Relaxed point defects in Cd3ZnTe4 (I-42m)

Each is one defect in a periodic cell, named by the atoms that it adds and removes. Nearby atoms may have rearranged, and its site needn't be the most stable one. Unless it was free, the lattice is the bulk crystal's, which may come from another functional.

Cu in place of one Cd atom (Cd47CuTe64Zn16, charge -1), relaxed in r2SCAN+rVV10:
128
Lattice="0 -12.8172 -12.7899 -12.8172 0 -12.7899 12.8172 0 -12.7899" pbc="T T T"
Cd 3.14 -12.764 -35.124
Te 1.391 -11.168 -33.643
Zn 0.046 -12.761 -32.042
Cd 3.138 -9.669 -32.041
Te -1.518 -11.305 -30.46
Te 4.878 -11.285 -30.46
Te 1.522 -7.93 -30.462
Cd -3.193 -12.808 -28.792
Cd 0.001 -9.614 -28.803
Cd 6.416 -9.628 -28.772
Cd 3.191 -6.423 -28.796
Te -4.731 -11.144 -27.117
Te 1.676 -11.139 -27.12
Te 8.108 -11.134 -27.094
Te -1.678 -8.092 -27.12
Te 4.73 -8.087 -27.119
Te 1.68 -4.735 -27.123
Cd -6.423 -12.805 -25.56
Zn -3.208 -9.614 -25.591
Zn 3.208 -9.616 -25.591
Cd -0.001 -6.409 -25.58
Cd 6.42 -6.424 -25.564
Cd 12.771 -12.753 -25.498
Zn 9.676 -9.659 -25.524
Te -8.107 -11.135 -24.051
Te -1.686 -11.135 -24.053
Te 1.687 -8.097 -24.053
Te 8.104 -8.097 -24.053
Te -1.685 -4.726 -24.051
Te 4.727 -4.727 -24.056
Te 1.689 -1.681 -24.055
Te 4.726 -11.134 -24.05
Te -4.727 -8.098 -24.05
Te 11.252 -11.008 -23.913
Cd 9.676 -12.759 -22.419
Cd -6.434 -9.612 -22.38
Cd -0.001 -9.615 -22.381
Cd 6.43 -9.619 -22.379
Cd -3.21 -6.407 -22.383
Cd 3.21 -6.408 -22.382
Cd 0.002 -3.193 -22.382
Cd 6.41 -3.207 -22.375
Cd 9.674 -6.473 -22.336
Te 11.426 -8.062 -20.853
Te -4.889 -11.292 -20.721
Te 1.526 -11.295 -20.716
Te 7.947 -11.297 -20.714
Te -7.953 -7.936 -20.72
Te -1.528 -7.936 -20.716
Te 4.888 -7.938 -20.717
Te -4.887 -4.888 -20.714
Te 1.527 -4.885 -20.718
Te 7.947 -4.899 -20.73
Te -1.524 -1.525 -20.713
Te 4.873 -1.515 -20.73
Cd 9.686 -9.568 -19.252
Zn 12.777 -6.471 -19.253
Zn 6.419 -12.813 -19.193
Cd -3.211 -9.616 -19.172
Cd 3.209 -9.615 -19.171
Zn -6.426 -6.423 -19.199
Zn 0.001 -6.409 -19.185
Zn 6.424 -6.415 -19.186
Cd -3.196 -3.199 -19.187
Cd 3.21 -3.199 -19.175
Cd 9.613 -3.216 -19.177
Zn 6.401 -0.003 -19.188
Te -1.519 -11.298 -17.651
Te -4.892 -7.927 -17.653
Te 7.947 -7.95 -17.668
Te -7.929 -4.889 -17.657
Te -1.522 -4.892 -17.652
Te 4.893 -4.896 -17.655
Te 11.308 -4.911 -17.677
Te -4.888 -1.526 -17.655
Te 1.516 -1.504 -17.674
Te 7.932 -1.521 -17.655
Te 4.891 -11.303 -17.649
Te 1.52 -7.932 -17.649
Cd 3.194 -12.807 -15.97
Cd -0.002 -9.614 -15.965
Cd 6.404 -9.6 -15.981
Cd -3.197 -6.423 -15.972
Cd 3.208 -6.409 -15.974
Cd 9.612 -6.41 -15.999
Cd -6.41 -3.207 -15.988
Cd 0.013 -3.2 -15.992
Cd 6.41 -3.205 -15.987
Cd 12.803 -3.211 -15.993
Cd 3.209 -0.002 -15.997
Cd 9.614 -0.004 -15.973
Te 1.68 -11.142 -14.311
Te -1.683 -8.088 -14.312
Te 4.713 -8.096 -14.302
Te -4.735 -4.733 -14.326
Te 1.668 -4.742 -14.31
Te 8.091 -4.731 -14.324
Te -8.084 -1.68 -14.325
Te -1.682 -1.681 -14.329
Te 4.734 -1.677 -14.322
Te 11.154 -1.668 -14.309
Cd 6.402 -6.407 -12.785
Zn -9.617 -3.202 -12.797
Zn -3.198 -3.217 -12.793
Zn 3.207 -3.212 -12.798
Zn 9.614 -3.196 -12.797
Cd 0 -0.005 -12.789
Cd 6.424 -0.004 -12.78
Zn 3.142 -9.572 -12.735
Cd 0.049 -6.473 -12.716
Te -1.688 -4.739 -11.264
Te 4.713 -4.734 -11.251
Te -4.725 -1.688 -11.267
Te 1.684 -1.69 -11.261
Te 8.11 -1.678 -11.245
Te 1.565 -8.22 -11.128
Cu 0 -9.612 -9.598
Cd 3.144 -6.467 -9.642
Cd -0.006 -3.226 -9.594
Cd 6.41 -3.205 -9.597
Cd -3.211 -0.004 -9.593
Cd 3.207 -0.005 -9.592
Te 1.526 -4.891 -7.928
Te -1.526 -1.528 -7.931
Te 4.884 -1.528 -7.924
Cd 3.193 -3.217 -6.398
Zn -0.002 -0.005 -6.396
Te 1.523 -1.522 -4.863

Cu in place of one Cd atom (Cd47CuTe64Zn16, charge +1), relaxed in r2SCAN+rVV10:
128
Lattice="0 -12.8172 -12.7899 -12.8172 0 -12.7899 12.8172 0 -12.7899" pbc="T T T"
Cd 3.145 -12.764 -35.137
Te 1.393 -11.164 -33.653
Zn 0.034 -12.755 -32.032
Cd 3.153 -9.661 -32.026
Te -1.52 -11.289 -30.47
Te 4.88 -11.29 -30.471
Te 1.522 -7.94 -30.473
Cd -3.201 -12.812 -28.783
Cd 3.205 -12.816 -28.792
Cd 0.001 -9.612 -28.789
Cd 3.2 -6.415 -28.784
Te -4.733 -11.137 -27.124
Te 1.681 -11.139 -27.125
Te 8.114 -11.135 -27.101
Te -1.68 -8.089 -27.124
Te 4.731 -8.092 -27.125
Te 1.678 -4.728 -27.128
Cd -6.416 -12.813 -25.569
Cd 6.412 -12.816 -25.58
Zn -3.206 -9.613 -25.591
Zn 3.205 -9.614 -25.59
Cd 0.001 -6.409 -25.579
Cd 6.413 -6.414 -25.57
Cd 12.79 -12.761 -25.522
Zn 9.661 -9.63 -25.545
Te -8.105 -11.137 -24.058
Te -1.684 -11.133 -24.061
Te 4.728 -11.134 -24.06
Te -4.729 -8.094 -24.061
Te 1.685 -8.094 -24.06
Te 8.102 -8.091 -24.058
Te -1.682 -4.722 -24.059
Te 4.724 -4.724 -24.063
Te 1.683 -1.671 -24.062
Te 11.265 -10.988 -23.951
Cd 9.673 -12.751 -22.406
Cd -6.423 -9.614 -22.388
Cd -0.001 -9.613 -22.385
Cd 6.419 -9.613 -22.385
Cd -3.205 -6.41 -22.391
Cd 3.206 -6.407 -22.387
Cd 0.007 -3.197 -22.389
Cd 9.673 -6.468 -22.347
Te 11.424 -8.065 -20.862
Te -4.889 -11.294 -20.731
Te 1.525 -11.294 -20.727
Te 7.952 -11.286 -20.728
Te -7.958 -7.939 -20.736
Te -1.526 -7.932 -20.726
Te 4.888 -7.933 -20.727
Te -4.887 -4.884 -20.73
Te 1.524 -4.883 -20.726
Te 7.948 -4.902 -20.745
Te -1.515 -1.507 -20.736
Te 4.869 -1.512 -20.744
Zn 6.418 -12.812 -19.197
Cd -3.208 -9.616 -19.186
Cd 3.206 -9.611 -19.184
Cd 9.667 -9.566 -19.23
Zn 12.787 -6.473 -19.244
Zn -6.424 -6.419 -19.203
Zn 0 -6.407 -19.194
Zn 6.42 -6.406 -19.199
Cd -3.197 -3.195 -19.191
Cd 3.208 -3.195 -19.189
Cd 9.61 -3.217 -19.191
Te -1.52 -11.298 -17.666
Te 4.891 -11.298 -17.668
Te -4.893 -7.928 -17.671
Te 1.52 -7.929 -17.665
Te 7.939 -7.938 -17.676
Te -7.932 -4.889 -17.672
Te -1.52 -4.882 -17.669
Te 4.89 -4.889 -17.669
Te 11.302 -4.912 -17.69
Te -4.885 -1.522 -17.67
Te 1.518 -1.499 -17.688
Te 7.93 -1.522 -17.671
Cd 3.2 -12.815 -15.987
Cd -6.4 -9.622 -15.989
Cd -0.001 -9.613 -15.987
Cd 6.399 -9.603 -15.986
Cd -3.204 -6.409 -15.991
Cd 3.203 -6.404 -15.991
Cd 9.614 -6.408 -16
Cd -6.41 -3.204 -15.99
Cd 0.01 -3.197 -15.999
Cd 6.41 -3.204 -15.997
Cd 12.805 -3.211 -16
Te 1.68 -11.142 -14.332
Te -1.684 -8.084 -14.335
Te 4.703 -8.091 -14.309
Te -4.731 -4.73 -14.336
Te 1.666 -4.745 -14.317
Te 8.094 -4.723 -14.33
Te -8.089 -1.681 -14.335
Te -1.679 -1.682 -14.336
Te 4.727 -1.683 -14.331
Te 11.152 -1.663 -14.315
Zn 3.154 -9.594 -12.753
Cd 6.409 -6.409 -12.793
Zn -9.617 -3.199 -12.795
Zn -3.202 -3.213 -12.796
Zn 3.2 -3.212 -12.8
Zn 9.62 -3.193 -12.797
Cd -0.001 0 -12.79
Cd 0.023 -6.461 -12.739
Te -1.686 -4.74 -11.273
Te 4.704 -4.749 -11.261
Te -4.724 -1.687 -11.274
Te 1.683 -1.688 -11.27
Te 8.117 -1.656 -11.257
Te 1.548 -8.235 -11.165
Cu 0.003 -9.612 -9.603
Cd 3.142 -6.467 -9.625
Cd -6.408 -3.205 -9.591
Cd -0.011 -3.214 -9.602
Cd 6.41 -3.203 -9.601
Cd -3.207 -0.002 -9.599
Cd 3.203 0.001 -9.6
Te 1.513 -4.902 -7.948
Te -1.526 -1.527 -7.939
Te 4.886 -1.526 -7.94
Cd 3.194 -3.214 -6.401
Zn -6.418 -0.005 -6.413
Zn -0.002 -0.003 -6.406
Te 1.52 -1.526 -4.878
Cd -3.203 -0.005 -3.201

Cu in place of one Cd atom (Cd47CuTe64Zn16, atomic moments summing to 0.7 μB), loosely relaxed in r2SCAN+rVV10:
128
Lattice="0 -12.8172 -12.7899 -12.8172 0 -12.7899 12.8172 0 -12.7899" pbc="T T T"
Cd 3.155 -12.771 -35.139
Te 1.411 -11.181 -33.65
Zn 0.037 -12.754 -32.029
Cd 3.151 -9.655 -32.026
Te -1.525 -11.3 -30.455
Te 4.881 -11.287 -30.465
Te 1.524 -7.93 -30.458
Cd -3.2 -12.813 -28.781
Cd 3.204 -12.814 -28.791
Cd 0 -9.614 -28.789
Cd 6.415 -9.623 -28.775
Cd 3.199 -6.416 -28.783
Te -4.732 -11.14 -27.116
Te 1.678 -11.14 -27.119
Te 8.116 -11.136 -27.098
Te -1.679 -8.09 -27.119
Te 4.731 -8.089 -27.118
Te 1.679 -4.731 -27.121
Cd -6.416 -12.812 -25.566
Cd 6.412 -12.812 -25.58
Zn -3.205 -9.615 -25.589
Zn 3.204 -9.613 -25.59
Cd 0.002 -6.411 -25.579
Cd 6.414 -6.416 -25.568
Cd 12.791 -12.763 -25.515
Zn 9.661 -9.634 -25.537
Te -8.1 -11.139 -24.051
Te -1.686 -11.134 -24.053
Te 4.724 -11.132 -24.053
Te -4.726 -8.097 -24.054
Te 1.686 -8.095 -24.053
Te 8.098 -8.091 -24.05
Te -1.682 -4.727 -24.053
Te 4.726 -4.725 -24.055
Te 1.689 -1.678 -24.053
Te 11.27 -10.987 -23.941
Cd 9.674 -12.757 -22.403
Cu -12.812 -9.61 -22.378
Cd -6.422 -9.614 -22.383
Cd -0.001 -9.614 -22.384
Cd 6.417 -9.613 -22.382
Cd -3.204 -6.412 -22.386
Cd 3.208 -6.408 -22.385
Cd 0.008 -3.201 -22.385
Cd 6.41 -3.205 -22.378
Cd 9.662 -6.461 -22.349
Te 11.408 -8.049 -20.86
Te -4.888 -11.293 -20.724
Te 1.524 -11.292 -20.72
Te 7.944 -11.29 -20.719
Te -7.951 -7.937 -20.728
Te -1.525 -7.936 -20.721
Te 4.885 -7.934 -20.722
Te -4.887 -4.889 -20.722
Te 1.528 -4.886 -20.72
Te 7.948 -4.899 -20.736
Te -1.512 -1.516 -20.718
Te 4.872 -1.514 -20.736
Zn 6.415 -12.813 -19.188
Cd -3.208 -9.616 -19.182
Cd 3.206 -9.613 -19.18
Cd 9.671 -9.572 -19.234
Zn 12.783 -6.471 -19.24
Zn -6.423 -6.419 -19.195
Zn 0.001 -6.41 -19.191
Zn 6.419 -6.41 -19.194
Cd -3.198 -3.201 -19.184
Cd 3.209 -3.198 -19.184
Cd 9.61 -3.214 -19.185
Te -1.521 -11.297 -17.66
Te 4.886 -11.298 -17.654
Te -4.89 -7.93 -17.66
Te 1.52 -7.931 -17.657
Te 7.94 -7.94 -17.67
Te -7.932 -4.888 -17.66
Te -1.52 -4.891 -17.658
Te 4.892 -4.891 -17.663
Te 11.303 -4.909 -17.681
Te -4.886 -1.525 -17.658
Te 1.518 -1.503 -17.681
Te 7.929 -1.521 -17.664
Cd 3.197 -12.813 -15.977
Cd -0.002 -9.614 -15.984
Cd 6.404 -9.603 -15.983
Cd -3.202 -6.417 -15.98
Cd 3.206 -6.406 -15.989
Cd 9.615 -6.411 -15.999
Cd -6.41 -3.206 -15.985
Cd 0.009 -3.198 -15.995
Cd 6.41 -3.204 -15.997
Cd 12.806 -3.209 -15.994
Cd 9.614 -0.004 -15.988
Te 1.677 -11.137 -14.321
Te -1.68 -8.091 -14.322
Te 4.705 -8.091 -14.307
Te -4.733 -4.733 -14.328
Te 1.672 -4.745 -14.312
Te 8.091 -4.726 -14.332
Te -8.085 -1.679 -14.327
Te -1.681 -1.683 -14.329
Te 4.731 -1.679 -14.332
Te 11.15 -1.661 -14.31
Cd 6.41 -6.412 -12.794
Zn -9.614 -3.201 -12.796
Zn -3.203 -3.215 -12.793
Zn 3.201 -3.204 -12.801
Zn 9.62 -3.2 -12.799
Cd -0.004 -0.001 -12.789
Zn 3.157 -9.593 -12.748
Cd 0.027 -6.459 -12.736
Te -1.689 -4.738 -11.264
Te 4.706 -4.744 -11.262
Te -4.724 -1.687 -11.266
Te 1.68 -1.687 -11.263
Te 8.116 -1.662 -11.259
Te 1.548 -8.236 -11.159
Cd 3.143 -6.462 -9.627
Cd -0.012 -3.214 -9.598
Cd 6.41 -3.202 -9.596
Cd -3.21 -0.002 -9.595
Cd 3.201 0.001 -9.596
Te 1.512 -4.894 -7.934
Te -1.53 -1.526 -7.933
Te 4.882 -1.524 -7.93
Cd 3.193 -3.213 -6.395
Zn -6.416 -0.002 -6.406
Zn -0.003 -0.002 -6.403
Te 1.519 -1.52 -4.869
